Relaxed structures from a DFT study of interstitial Ti inside the layer in free-standing monolayer 2H-MoTe2

They can include metastable forms and reference structures, such as a clean host or a free molecule. Learned potentials proposed many of the starting structures, and made any amorphous part.

A slab (Mo36Te72Ti, charge -1, net moment 1 μB), relaxed in HSE06:
109
Lattice="21.0747 0 0 -10.5374 18.2512 0 0 0 20" pbc="T T F"
Te -1.755 5.229 8.141
Te 1.776 5.285 8.122
Te -6.903 14.137 8.143
Te -5.098 17.141 8.112
Te 5.094 17.145 8.118
Te 8.612 17.119 8.128
Te 7.027 2.017 8.217
Te 10.54 2.035 8.208
Te 14.052 2.012 8.219
Te 0.022 2.261 8.18
Te 5.265 5.075 8.22
Te 8.786 5.073 8.221
Te 12.304 5.069 8.22
Te 15.825 5.064 8.22
Te -3.526 8.147 8.209
Te 7.037 8.117 8.209
Te 10.544 8.124 8.219
Te 14.049 8.108 8.208
Te -0.006 8.192 8.209
Te 3.533 8.167 8.211
Te -5.254 11.135 8.208
Te 5.252 11.146 8.207
Te -1.75 11.16 8.195
Te 1.741 11.163 8.198
Te 8.774 11.168 8.216
Te 12.305 11.169 8.22
Te -3.455 14.149 8.208
Te 6.898 14.139 8.158
Te -0.007 14.177 8.197
Te 3.443 14.154 8.204
Te -8.676 17.131 8.245
Te -1.722 17.224 8.212
Te 1.712 17.221 8.208
Te 17.611 1.948 8.322
Te 3.46 1.98 8.301
Te 10.521 14.252 8.29
Mo 10.533 0.009 10
Ti 19.676 0.68 9.999
Mo 1.502 0.865 10
Mo 5.29 3.046 10
Mo 8.782 3.033 10
Mo 12.292 3.034 10
Mo 15.794 3.038 10
Mo -1.734 3.345 10
Mo 1.735 3.443 10
Mo -3.5 6.137 10
Mo 3.518 6.149 10
Mo 7.021 6.093 10
Mo 10.544 6.089 10
Mo 14.065 6.088 10
Mo 0.014 6.188 10
Mo 5.286 9.138 10
Mo 8.776 9.133 10
Mo 12.31 9.131 10
Mo 15.797 9.126 10
Mo -1.768 9.167 10
Mo 1.759 9.168 10
Mo -3.488 12.137 10
Mo 3.481 12.143 10
Mo 10.535 12.148 10
Mo -6.978 12.167 10
Mo -0.007 12.165 10
Mo 6.983 12.159 10
Mo -8.562 15.048 10
Mo 8.546 15.101 10
Mo -5.176 15.178 10
Mo -1.728 15.187 10
Mo 1.712 15.187 10
Mo 5.16 15.172 10
Mo -6.709 17.992 10
Mo 6.725 17.992 10
Mo -3.477 18.221 10
Mo 3.453 18.211 10
Te 17.611 1.948 11.677
Te 3.46 1.979 11.699
Te 10.521 14.252 11.71
Te 7.027 2.017 11.783
Te 10.54 2.035 11.792
Te 14.052 2.012 11.781
Te 0.021 2.261 11.82
Te 5.265 5.075 11.78
Te 8.786 5.073 11.779
Te 12.304 5.069 11.78
Te 15.825 5.064 11.78
Te -3.526 8.147 11.791
Te 7.037 8.117 11.791
Te 10.544 8.124 11.781
Te 14.048 8.108 11.792
Te -0.006 8.192 11.791
Te 3.533 8.167 11.789
Te -5.254 11.135 11.792
Te 5.253 11.146 11.793
Te -1.75 11.16 11.805
Te 1.742 11.163 11.802
Te 8.774 11.168 11.784
Te 12.305 11.169 11.78
Te -3.455 14.149 11.792
Te 6.898 14.139 11.842
Te -0.007 14.177 11.803
Te 3.443 14.155 11.796
Te -8.676 17.131 11.754
Te -1.722 17.224 11.788
Te 1.712 17.221 11.792
Te -1.755 5.229 11.859
Te 1.776 5.284 11.878
Te -6.904 14.137 11.857
Te -5.098 17.141 11.888
Te 5.094 17.145 11.881
Te 8.612 17.119 11.872

A slab (Mo36Te72Ti, charge -2), relaxed in r2SCAN+rVV10:
109
Lattice="21.2375 0 0 -10.6187 18.3922 0 0 0 20" pbc="T T F"
Te -1.765 5.277 8.133
Te 1.793 5.348 8.111
Te 8.751 17.247 8.141
Te -5.175 17.27 8.1
Te 5.17 17.276 8.105
Te 7.063 2.02 8.212
Te 10.621 2.035 8.2
Te 14.179 2.017 8.217
Te 0.029 2.313 8.171
Te 5.289 5.101 8.217
Te 8.847 5.093 8.218
Te 12.405 5.09 8.216
Te 15.962 5.089 8.213
Te -3.552 8.215 8.203
Te 3.56 8.245 8.202
Te 7.082 8.164 8.208
Te 10.624 8.158 8.205
Te 14.163 8.158 8.209
Te -0.005 8.267 8.201
Te -5.298 11.227 8.189
Te 5.295 11.238 8.188
Te 8.836 11.219 8.214
Te 12.399 11.229 8.224
Te -1.766 11.254 8.192
Te 1.758 11.261 8.193
Te -7.022 14.271 8.205
Te -3.497 14.258 8.196
Te -0.005 14.292 8.189
Te 3.49 14.266 8.195
Te 7.017 14.267 8.217
Te 10.596 14.26 8.184
Te -1.751 17.349 8.212
Te 1.74 17.348 8.207
Te 17.777 1.943 8.316
Te 3.462 1.979 8.286
Te -8.848 17.266 8.277
Mo 10.615 -0.002 10
Ti 19.891 0.721 10
Mo 1.504 0.917 10
Mo 8.847 3.036 10
Mo 12.39 3.039 10
Mo 15.945 3.046 10
Mo 5.306 3.051 10
Mo -1.753 3.381 10
Mo 1.764 3.501 10
Mo 7.065 6.122 10
Mo 10.626 6.117 10
Mo 14.185 6.114 10
Mo -3.523 6.19 10
Mo 3.541 6.219 10
Mo 0.021 6.251 10
Mo -5.313 9.21 10
Mo -1.78 9.244 10
Mo 5.322 9.223 10
Mo 8.851 9.169 10
Mo 12.392 9.169 10
Mo 1.772 9.25 10
Mo -7.025 12.233 10
Mo -3.528 12.232 10
Mo 3.52 12.239 10
Mo 7.032 12.222 10
Mo 10.604 12.239 10
Mo -0.005 12.269 10
Mo 12.392 15.146 10
Mo 8.815 15.205 10
Mo -5.207 15.313 10
Mo -1.75 15.291 10
Mo 1.738 15.295 10
Mo 5.205 15.308 10
Mo -6.804 18.105 10
Mo 6.819 18.109 10
Mo -3.534 18.349 10
Mo 3.513 18.338 10
Te 17.777 1.943 11.685
Te 3.462 1.98 11.715
Te -8.848 17.266 11.724
Te 7.063 2.02 11.788
Te 10.621 2.035 11.8
Te 14.179 2.017 11.784
Te 0.029 2.313 11.829
Te 5.29 5.101 11.783
Te 8.847 5.093 11.783
Te 12.405 5.09 11.785
Te 15.962 5.089 11.787
Te -3.552 8.215 11.797
Te 3.56 8.245 11.799
Te 7.082 8.164 11.792
Te 10.624 8.158 11.796
Te 14.163 8.158 11.791
Te -0.005 8.267 11.8
Te -5.298 11.227 11.811
Te 5.295 11.239 11.812
Te 8.836 11.219 11.786
Te 12.399 11.229 11.776
Te -1.766 11.254 11.808
Te 1.758 11.261 11.807
Te -7.022 14.272 11.795
Te -3.497 14.258 11.804
Te -0.005 14.292 11.811
Te 3.49 14.266 11.804
Te 7.016 14.267 11.783
Te 10.596 14.26 11.816
Te -1.751 17.349 11.788
Te 1.74 17.348 11.792
Te -1.765 5.277 11.867
Te 1.793 5.349 11.889
Te 8.75 17.247 11.859
Te -5.175 17.27 11.9
Te 5.17 17.276 11.895

A slab (Mo36Te72Ti, charge -2, net moment 2 μB), relaxed in r2SCAN+rVV10:
109
Lattice="21.2375 0 0 -10.6187 18.3922 0 0 0 20" pbc="T T F"
Te -1.774 5.265 8.122
Te 1.783 5.333 8.113
Te -6.963 14.234 8.135
Te -5.134 17.258 8.106
Te 5.152 17.276 8.105
Te 8.705 17.254 8.127
Te 7.064 1.997 8.228
Te 10.617 2.035 8.203
Te 14.17 2.018 8.21
Te 0.023 2.281 8.176
Te 5.277 5.11 8.225
Te 8.835 5.093 8.215
Te 12.392 5.095 8.216
Te 15.949 5.094 8.214
Te -3.553 8.206 8.202
Te 3.556 8.245 8.192
Te 7.085 8.171 8.206
Te 10.618 8.172 8.213
Te 14.153 8.162 8.201
Te -0.004 8.254 8.211
Te -5.292 11.214 8.199
Te -1.759 11.243 8.184
Te 5.299 11.234 8.202
Te 12.398 11.248 8.217
Te 1.76 11.254 8.19
Te 8.848 11.252 8.209
Te -3.48 14.254 8.213
Te 0.005 14.276 8.187
Te 3.484 14.263 8.193
Te 6.968 14.251 8.159
Te -1.717 17.331 8.189
Te 1.738 17.344 8.205
Te 3.462 1.983 8.283
Te 17.764 1.956 8.313
Te 10.611 14.364 8.27
Te -8.741 17.257 8.256
Ti 19.854 0.705 9.998
Mo 1.513 0.879 9.999
Mo 8.849 3.041 10
Mo 12.39 3.04 9.998
Mo 15.928 3.049 9.997
Mo 5.299 3.056 10.001
Mo -1.754 3.381 9.998
Mo 1.755 3.479 9.999
Mo 7.068 6.133 10.001
Mo 10.612 6.12 9.999
Mo 14.17 6.125 9.998
Mo -3.523 6.18 9.998
Mo -0.002 6.22 10
Mo 3.508 6.238 10.001
Mo -1.785 9.24 10
Mo 1.786 9.249 10.001
Mo 5.32 9.208 10.001
Mo 8.844 9.2 10
Mo 12.398 9.189 9.999
Mo 15.917 9.191 9.999
Mo -7.026 12.25 10
Mo -3.51 12.216 10
Mo 3.514 12.242 10
Mo -0.003 12.254 10
Mo 7.046 12.251 9.999
Mo 10.617 12.251 9.999
Mo -8.635 15.152 10
Mo 8.643 15.225 9.998
Mo -5.235 15.283 10
Mo -1.717 15.299 10
Mo 1.739 15.289 9.999
Mo 5.208 15.294 9.998
Mo -6.748 18.139 10
Mo 6.793 18.127 9.997
Mo -3.477 18.285 10.001
Mo 3.5 18.341 9.998
Mo -0.004 18.38 9.999
Te 3.461 1.982 11.717
Te 17.763 1.955 11.682
Te 10.61 14.365 11.728
Te -8.742 17.258 11.745
Te 7.064 1.996 11.773
Te 10.619 2.035 11.795
Te 14.171 2.018 11.785
Te 0.021 2.28 11.822
Te 5.277 5.11 11.777
Te 8.836 5.093 11.786
Te 12.393 5.094 11.781
Te 15.949 5.093 11.781
Te -3.553 8.205 11.796
Te 3.555 8.245 11.81
Te 7.086 8.172 11.795
Te 10.618 8.172 11.786
Te 14.153 8.161 11.796
Te -0.004 8.253 11.788
Te -5.292 11.213 11.8
Te -1.759 11.242 11.815
Te 5.3 11.235 11.798
Te 12.398 11.247 11.781
Te 1.76 11.254 11.81
Te 8.848 11.252 11.791
Te -3.48 14.254 11.787
Te 0.006 14.276 11.813
Te 3.485 14.264 11.805
Te 6.968 14.253 11.838
Te -1.716 17.331 11.811
Te 1.739 17.345 11.793
Te -1.775 5.264 11.875
Te 1.781 5.332 11.887
Te -6.963 14.234 11.865
Te -5.134 17.258 11.895
Te 5.153 17.277 11.889
Te 8.704 17.255 11.868

A slab (Mo36Te72Ti, charge -2, net moment 4 μB), relaxed in r2SCAN+rVV10:
109
Lattice="21.2375 0 0 -10.6187 18.3922 0 0 0 20" pbc="T T F"
Te -1.776 5.266 8.124
Te 1.774 5.331 8.107
Te -6.959 14.235 8.136
Te -5.134 17.255 8.099
Te 5.156 17.278 8.107
Te 8.707 17.258 8.127
Te 7.081 1.986 8.216
Te 10.624 2.035 8.203
Te 14.172 2.017 8.213
Te 0.023 2.277 8.172
Te 5.262 5.107 8.241
Te 8.83 5.089 8.218
Te 12.391 5.094 8.217
Te 15.946 5.095 8.215
Te -3.556 8.204 8.203
Te 7.08 8.17 8.203
Te 10.613 8.17 8.217
Te 14.15 8.161 8.203
Te -0.005 8.256 8.215
Te 3.552 8.252 8.188
Te -5.296 11.212 8.202
Te -1.76 11.243 8.188
Te 5.299 11.236 8.204
Te 12.394 11.246 8.215
Te 1.76 11.258 8.187
Te 8.845 11.25 8.209
Te -3.477 14.252 8.21
Te 0.009 14.278 8.187
Te 3.488 14.266 8.196
Te 6.969 14.252 8.155
Te -8.741 17.263 8.245
Te -1.714 17.33 8.195
Te 1.743 17.346 8.204
Te 3.473 1.982 8.3
Te 17.763 1.961 8.318
Te 10.611 14.365 8.28
Ti 19.845 0.707 10
Mo 1.504 0.868 10
Mo 5.345 3.035 10
Mo 8.853 3.032 10
Mo 12.392 3.04 10
Mo 15.927 3.052 10
Mo -1.743 3.384 10
Mo 1.735 3.488 10
Mo 7.065 6.138 10
Mo 10.61 6.117 10
Mo 14.168 6.125 10
Mo -3.526 6.178 10
Mo -0.007 6.217 10
Mo 3.475 6.253 10
Mo -1.79 9.239 10
Mo 5.319 9.209 10
Mo 8.835 9.2 10
Mo 12.396 9.191 10
Mo 15.914 9.188 10
Mo 1.787 9.258 10
Mo -7.035 12.249 10
Mo -3.514 12.219 10
Mo 3.512 12.243 10
Mo 10.616 12.245 10
Mo 0 12.257 10
Mo 7.047 12.256 10
Mo -8.623 15.163 10
Mo 8.633 15.229 10
Mo -5.228 15.284 10
Mo -1.716 15.293 10
Mo 1.74 15.295 10
Mo 5.217 15.296 10
Mo -6.742 18.119 10
Mo 6.796 18.129 10
Mo -3.484 18.284 10
Mo 3.505 18.34 10
Mo 0.005 18.383 10
Te 3.473 1.982 11.701
Te 17.763 1.961 11.683
Te 10.611 14.365 11.72
Te 7.081 1.986 11.784
Te 10.623 2.034 11.798
Te 14.172 2.017 11.788
Te 0.023 2.277 11.828
Te 5.261 5.107 11.759
Te 8.83 5.089 11.783
Te 12.391 5.094 11.783
Te 15.946 5.095 11.785
Te -3.556 8.204 11.797
Te 7.08 8.17 11.797
Te 10.613 8.171 11.784
Te 14.15 8.161 11.798
Te -0.005 8.256 11.785
Te 3.552 8.252 11.812
Te -5.296 11.213 11.798
Te -1.76 11.243 11.812
Te 5.299 11.236 11.796
Te 12.394 11.246 11.785
Te 1.76 11.257 11.813
Te 8.845 11.25 11.791
Te -3.477 14.252 11.79
Te 0.009 14.278 11.813
Te 3.487 14.266 11.804
Te 6.969 14.251 11.845
Te -8.741 17.263 11.755
Te -1.714 17.33 11.805
Te 1.743 17.346 11.796
Te -1.776 5.267 11.877
Te 1.774 5.331 11.893
Te -6.959 14.235 11.863
Te -5.134 17.254 11.901
Te 5.156 17.278 11.893
Te 8.707 17.258 11.874

A slab (Mo36Te72Ti, charge -2, net moment 2 μB), relaxed in HSE06:
109
Lattice="21.0747 0 0 -10.5374 18.2512 0 0 0 20" pbc="T T F"
Te -1.767 5.238 8.134
Te 1.766 5.313 8.123
Te -6.902 14.121 8.132
Te -5.083 17.121 8.112
Te 5.106 17.149 8.118
Te 8.632 17.13 8.137
Te 7.009 1.974 8.246
Te 10.532 2.026 8.21
Te 14.052 2.013 8.217
Te 0.027 2.287 8.196
Te 5.226 5.09 8.234
Te 8.759 5.059 8.221
Te 12.289 5.063 8.226
Te 15.818 5.065 8.223
Te 7.027 8.119 8.213
Te 10.53 8.116 8.222
Te 14.04 8.104 8.208
Te -3.53 8.151 8.211
Te -0.006 8.203 8.219
Te 3.526 8.204 8.192
Te -5.25 11.129 8.206
Te -1.746 11.162 8.191
Te 1.745 11.178 8.197
Te 5.257 11.159 8.21
Te 8.776 11.173 8.214
Te 12.303 11.165 8.227
Te -3.448 14.147 8.224
Te 6.908 14.149 8.161
Te 0.008 14.172 8.193
Te 3.454 14.161 8.198
Te -1.692 17.197 8.187
Te 1.724 17.219 8.216
Te 3.435 1.973 8.29
Te 17.613 1.951 8.324
Te 10.529 14.257 8.283
Te -8.655 17.125 8.274
Ti 19.689 0.709 10
Mo 1.513 0.88 10
Mo 8.783 3.024 10
Mo 12.288 3.022 10
Mo 15.791 3.037 10
Mo 5.26 3.052 10
Mo -1.752 3.367 10
Mo 1.754 3.472 10
Mo -3.506 6.143 10
Mo 7.009 6.097 10
Mo 10.521 6.08 10
Mo 14.054 6.087 10
Mo -0.006 6.188 10
Mo 3.469 6.224 10
Mo 5.276 9.149 10
Mo 8.77 9.14 10
Mo 12.301 9.122 10
Mo 15.789 9.124 10
Mo -1.773 9.178 10
Mo 1.772 9.192 10
Mo -3.482 12.123 10
Mo -6.968 12.158 10
Mo -0.005 12.167 10
Mo 3.485 12.159 10
Mo 6.99 12.167 10
Mo 10.532 12.156 10
Mo -8.549 15.019 10
Mo 8.563 15.106 10
Mo -5.197 15.162 10
Mo -1.695 15.189 10
Mo 1.726 15.177 10
Mo 5.161 15.178 10
Mo -6.671 18.007 10
Mo 6.737 17.992 10
Mo -3.433 18.12 10
Mo -0.007 18.247 10
Mo 3.468 18.216 10
Te 3.435 1.973 11.711
Te 17.613 1.951 11.677
Te 10.529 14.257 11.717
Te -8.655 17.125 11.726
Te 7.009 1.974 11.754
Te 10.532 2.026 11.791
Te 14.052 2.013 11.783
Te 0.027 2.287 11.805
Te 5.227 5.09 11.767
Te 8.759 5.059 11.779
Te 12.289 5.063 11.775
Te 15.818 5.066 11.778
Te 7.027 8.119 11.787
Te 10.53 8.116 11.778
Te 14.04 8.104 11.792
Te -3.53 8.151 11.79
Te -0.006 8.203 11.781
Te 3.526 8.204 11.808
Te -5.25 11.129 11.794
Te -1.746 11.162 11.809
Te 1.745 11.178 11.803
Te 5.257 11.159 11.79
Te 8.776 11.173 11.785
Te 12.303 11.165 11.773
Te -3.448 14.147 11.776
Te 6.908 14.149 11.839
Te 0.008 14.172 11.807
Te 3.454 14.161 11.802
Te -1.692 17.197 11.813
Te 1.724 17.219 11.785
Te -1.767 5.238 11.867
Te 1.767 5.313 11.877
Te -6.902 14.121 11.868
Te -5.083 17.121 11.888
Te 5.106 17.149 11.882
Te 8.632 17.13 11.863

A slab (Mo36Te72Ti, charge -2, net moment 4 μB), relaxed in HSE06:
109
Lattice="21.0747 0 0 -10.5374 18.2512 0 0 0 20" pbc="T T F"
Te -1.772 5.237 8.133
Te 1.739 5.309 8.111
Te -6.9 14.135 8.139
Te -5.083 17.139 8.116
Te 5.111 17.147 8.119
Te 8.631 17.127 8.138
Te 7.082 1.963 8.173
Te 10.557 2.024 8.214
Te 14.063 2.009 8.216
Te 0.02 2.265 8.172
Te 8.761 5.052 8.225
Te 12.294 5.064 8.219
Te 15.814 5.068 8.221
Te 7.018 8.104 8.205
Te 10.525 8.112 8.229
Te 14.036 8.109 8.208
Te -3.535 8.151 8.211
Te -0.011 8.211 8.221
Te 3.517 8.198 8.186
Te -5.256 11.134 8.209
Te 5.253 11.148 8.217
Te -1.751 11.168 8.194
Te 1.742 11.18 8.193
Te 8.772 11.166 8.216
Te 12.299 11.168 8.223
Te 6.908 14.142 8.157
Te -3.45 14.15 8.212
Te 0.008 14.175 8.196
Te 3.456 14.16 8.201
Te -1.694 17.202 8.205
Te 1.732 17.217 8.207
Te 3.459 2.003 8.315
Te 17.617 1.959 8.326
Te 5.205 5.047 8.284
Te 10.53 14.259 8.288
Te -8.659 17.146 8.264
Ti 19.685 0.71 10
Mo 1.51 0.893 10
Mo 5.408 2.935 10
Mo 8.789 3.002 10
Mo 12.308 3.03 10
Mo 15.793 3.041 10
Mo -1.732 3.364 10
Mo 1.681 3.49 10
Mo -3.513 6.139 10
Mo 7.018 6.098 10
Mo 10.529 6.067 10
Mo 14.051 6.09 10
Mo -0.024 6.192 10
Mo 3.408 6.23 10
Mo 5.272 9.129 10
Mo 8.754 9.133 10
Mo 12.299 9.129 10
Mo 15.786 9.126 10
Mo -1.782 9.183 10
Mo 1.772 9.2 10
Mo -3.489 12.138 10
Mo -6.978 12.165 10
Mo -0.004 12.17 10
Mo 3.477 12.157 10
Mo 6.99 12.165 10
Mo 10.531 12.152 10
Mo -8.548 15.046 10
Mo 8.556 15.102 10
Mo -5.177 15.173 10
Mo -1.709 15.179 10
Mo 1.728 15.185 10
Mo 5.168 15.174 10
Mo -6.678 18.013 10
Mo 6.739 17.998 10
Mo -3.436 18.182 10
Mo 0.015 18.243 10
Mo 3.469 18.211 10
Te 3.459 2.002 11.685
Te 17.617 1.959 11.674
Te 5.205 5.047 11.716
Te 10.53 14.259 11.712
Te -8.659 17.146 11.735
Te 7.082 1.963 11.827
Te 10.557 2.024 11.786
Te 14.063 2.009 11.784
Te 0.02 2.265 11.827
Te 8.761 5.052 11.775
Te 12.294 5.064 11.78
Te 15.814 5.068 11.778
Te 7.018 8.104 11.795
Te 10.525 8.112 11.771
Te 14.036 8.108 11.792
Te -3.535 8.151 11.789
Te -0.012 8.211 11.779
Te 3.517 8.197 11.814
Te -5.256 11.134 11.791
Te 5.253 11.148 11.783
Te -1.751 11.168 11.806
Te 1.742 11.18 11.807
Te 8.772 11.166 11.785
Te 12.299 11.168 11.777
Te 6.908 14.142 11.843
Te -3.45 14.15 11.788
Te 0.008 14.175 11.804
Te 3.456 14.16 11.8
Te -1.694 17.202 11.795
Te 1.732 17.217 11.793
Te -1.772 5.237 11.867
Te 1.739 5.309 11.889
Te -6.9 14.135 11.861
Te -5.083 17.139 11.884
Te 5.111 17.147 11.881
Te 8.631 17.127 11.862

A slab (Mo36Te72Ti, charge -2), relaxed in HSE06:
109
Lattice="21.0747 0 0 -10.5374 18.2512 0 0 0 20" pbc="T T F"
Te -1.753 5.247 8.144
Te 1.781 5.322 8.121
Te -5.125 17.139 8.109
Te 5.118 17.144 8.116
Te 8.663 17.117 8.144
Te 7.014 2.012 8.219
Te 10.539 2.027 8.208
Te 14.064 2.008 8.222
Te 0.033 2.31 8.186
Te 5.254 5.072 8.225
Te 8.782 5.062 8.224
Te 12.309 5.059 8.223
Te 15.837 5.059 8.221
Te 7.03 8.11 8.214
Te 10.544 8.106 8.213
Te 14.055 8.102 8.215
Te -3.524 8.159 8.209
Te -0.005 8.213 8.205
Te 3.534 8.191 8.208
Te -5.252 11.142 8.197
Te 8.767 11.143 8.221
Te -1.75 11.172 8.199
Te 1.744 11.179 8.2
Te 5.253 11.156 8.196
Te 12.309 11.152 8.231
Te -6.945 14.157 8.193
Te -3.464 14.152 8.204
Te -0.005 14.186 8.195
Te 3.455 14.159 8.202
Te 6.941 14.154 8.206
Te 10.513 14.168 8.217
Te -1.734 17.222 8.218
Te 1.722 17.221 8.214
Te 17.628 1.933 8.324
Te 3.443 1.972 8.295
Te -8.764 17.135 8.286
Mo 10.533 0.005 10
Ti 19.735 0.713 10
Mo 1.501 0.915 10
Mo 5.275 3.037 10
Mo 8.781 3.022 10
Mo 12.293 3.023 10
Mo 15.81 3.03 10
Mo -1.748 3.358 10
Mo 1.757 3.485 10
Mo 7.015 6.084 10
Mo 10.545 6.079 10
Mo 14.074 6.076 10
Mo -3.501 6.154 10
Mo 0.022 6.22 10
Mo 3.521 6.183 10
Mo -5.272 9.142 10
Mo 8.783 9.108 10
Mo 12.301 9.108 10
Mo -1.766 9.178 10
Mo 1.759 9.185 10
Mo 5.283 9.157 10
Mo -6.963 12.147 10
Mo -3.496 12.141 10
Mo 3.491 12.15 10
Mo 6.974 12.138 10
Mo 10.525 12.141 10
Mo -0.005 12.18 10
Mo 12.359 15.03 10
Mo 8.686 15.094 10
Mo -5.163 15.192 10
Mo -1.733 15.18 10
Mo 1.719 15.183 10
Mo 5.158 15.185 10
Mo -6.74 17.971 10
Mo 6.757 17.972 10
Mo -3.498 18.217 10
Mo 3.474 18.208 10
Te 17.628 1.933 11.676
Te 3.443 1.972 11.705
Te -8.764 17.135 11.714
Te 7.014 2.012 11.781
Te 10.539 2.027 11.793
Te 14.064 2.008 11.778
Te 0.033 2.309 11.814
Te 5.254 5.072 11.776
Te 8.781 5.062 11.776
Te 12.309 5.059 11.777
Te 15.837 5.059 11.779
Te 7.03 8.11 11.786
Te 10.544 8.106 11.787
Te 14.055 8.102 11.785
Te -3.524 8.159 11.791
Te -0.005 8.213 11.795
Te 3.534 8.191 11.792
Te -5.252 11.142 11.804
Te 8.767 11.143 11.78
Te -1.75 11.172 11.802
Te 1.744 11.179 11.8
Te 5.253 11.156 11.804
Te 12.309 11.152 11.769
Te -6.945 14.157 11.807
Te -3.464 14.152 11.796
Te -0.005 14.186 11.805
Te 3.455 14.159 11.798
Te 6.941 14.154 11.794
Te 10.513 14.168 11.783
Te -1.734 17.222 11.782
Te 1.722 17.221 11.786
Te -1.753 5.246 11.856
Te 1.781 5.322 11.879
Te -5.125 17.139 11.891
Te 5.119 17.144 11.884
Te 8.663 17.117 11.856

A slab (Mo36Te72Ti, charge +2), relaxed in HSE06:
109
Lattice="21.0747 0 0 -10.5374 18.2512 0 0 0 20" pbc="T T F"
Te 5.092 11.051 8.084
Te 12.471 11.06 8.091
Te -6.95 14.174 8.146
Te 8.794 17.471 8.065
Te 3.525 2.029 8.245
Te 7.039 2.035 8.213
Te 10.541 2.04 8.195
Te 0.013 2.109 8.166
Te 14.039 2.051 8.213
Te 17.539 2.093 8.201
Te -1.76 5.085 8.222
Te 1.751 5.079 8.201
Te 5.271 5.067 8.188
Te 8.784 5.077 8.228
Te 12.295 5.067 8.202
Te 15.807 5.083 8.189
Te -3.505 8.11 8.209
Te -0.017 8.11 8.195
Te 3.476 8.071 8.226
Te 7.005 8.106 8.214
Te 10.561 8.111 8.212
Te 14.08 8.07 8.21
Te -5.221 11.14 8.208
Te -1.76 11.147 8.195
Te 1.691 11.146 8.215
Te -3.501 14.214 8.239
Te -0.018 14.201 8.189
Te 3.47 14.184 8.222
Te 6.923 14.179 8.231
Te -5.242 17.241 8.176
Te 1.75 17.246 8.223
Te -8.778 17.268 8.223
Te -1.745 17.258 8.208
Te 5.265 17.287 8.207
Te 8.778 11.144 8.251
Te 10.66 14.198 8.286
Mo 10.531 0.032 10
Mo 14.054 0.024 10
Mo 0.054 0.145 10
Mo 17.539 0.093 10
Mo -1.743 3.039 10
Mo 8.798 3.034 10.001
Mo 1.725 3.066 10.001
Mo 5.293 3.071 10.001
Mo 12.278 3.054 10.001
Mo 15.794 3.091 10
Mo 3.515 6.036 10.001
Mo 0.006 6.103 10.001
Mo 6.994 6.086 10.002
Mo 10.564 6.097 10.001
Mo 14.061 6.055 10.001
Mo 17.544 6.089 10.001
Mo -5.259 9.117 10.001
Mo -1.753 9.127 10.001
Mo 1.712 9.112 10.001
Mo 5.228 9.122 10.001
Mo 8.783 9.068 10.001
Mo 12.348 9.121 10.001
Mo 6.626 11.968 10.001
Mo 10.929 11.956 10.001
Mo 3.472 12.113 10.001
Mo -6.98 12.181 10.001
Mo -3.49 12.154 10.001
Mo -0.049 12.188 10.001
Mo 8.773 13.257 10.001
Mo -8.544 15.224 10
Mo -5.316 15.249 10.001
Mo -1.729 15.235 10
Mo 1.714 15.194 10
Mo 5.181 15.282 10
Ti 8.657 15.718 10
Mo -6.972 18.194 10.001
Mo -3.529 18.241 10.001
Te 10.66 14.199 11.715
Te 3.525 2.029 11.757
Te 7.039 2.035 11.789
Te 10.541 2.04 11.806
Te 0.012 2.108 11.835
Te 14.039 2.051 11.788
Te 17.539 2.093 11.8
Te -1.76 5.085 11.78
Te 1.75 5.078 11.801
Te 5.271 5.067 11.815
Te 8.784 5.077 11.775
Te 12.295 5.067 11.8
Te 15.807 5.082 11.813
Te -3.505 8.11 11.793
Te -0.017 8.11 11.807
Te 3.476 8.071 11.777
Te 7.004 8.106 11.789
Te 10.561 8.111 11.791
Te 14.08 8.07 11.792
Te -5.221 11.14 11.793
Te -1.76 11.147 11.806
Te 1.691 11.146 11.786
Te 8.778 11.145 11.751
Te -3.501 14.214 11.763
Te -0.018 14.202 11.811
Te 3.47 14.184 11.778
Te 6.923 14.18 11.77
Te -5.243 17.241 11.826
Te 1.75 17.245 11.777
Te -8.778 17.268 11.778
Te -1.745 17.258 11.793
Te 5.265 17.286 11.793
Te 5.092 11.052 11.918
Te 12.471 11.061 11.911
Te -6.95 14.175 11.855
Te 8.793 17.471 11.935
